Relaxed crystal structures

Gd2LuFeO6 (P21/c), relaxed in r2SCAN:
{"group": "P2_1/n", "cell": {"a": 5.483, "b": 5.769, "c": 7.985, "beta": 89.29}, "sites": [["Gd", "4e", 0.9803, 0.0619, 0.2497], ["Fe", "2c", 0, 0.5, 0], ["Lu", "2b", 0.5, 0, 0], ["O", "4e", 0.1256, 0.4477, 0.2402], ["O", "4e", 0.7031, 0.3136, 0.0634], ["O", "4e", 0.1814, 0.2031, -0.067]]}

Gd2LuFeO6 (Cmc21), relaxed in r2SCAN:
{"group": "Cmc2_1", "cell": {"a": 8.92, "b": 11.069, "c": 5.433}, "sites": [["Gd", "8b", 0.1931, 0.3939, 0.425], ["Lu", "4a", 0, 0.099, 0.3754], ["Fe", "4a", 0, 0.3035, -0.0436], ["O", "8b", 0.1556, -0.0188, 0.1486], ["O", "8b", 0.1545, 0.2325, 0.1438], ["O", "4a", 0, 0.4598, 0.0997], ["O", "4a", 0, 0.2776, 0.6161]]}

La2LuFeO6 (Cmc21), relaxed in r2SCAN:
{"group": "Cmc2_1", "cell": {"a": 9.299, "b": 11.409, "c": 5.546}, "sites": [["La", "8b", 0.1951, 0.3917, 0.425], ["Lu", "4a", 0, 0.0951, 0.3765], ["Fe", "4a", 0, 0.2975, -0.0389], ["O", "8b", 0.1488, -0.0189, 0.1481], ["O", "8b", 0.1468, 0.2287, 0.1509], ["O", "4a", 0, 0.4522, 0.081], ["O", "4a", 0, 0.2707, 0.6291]]}
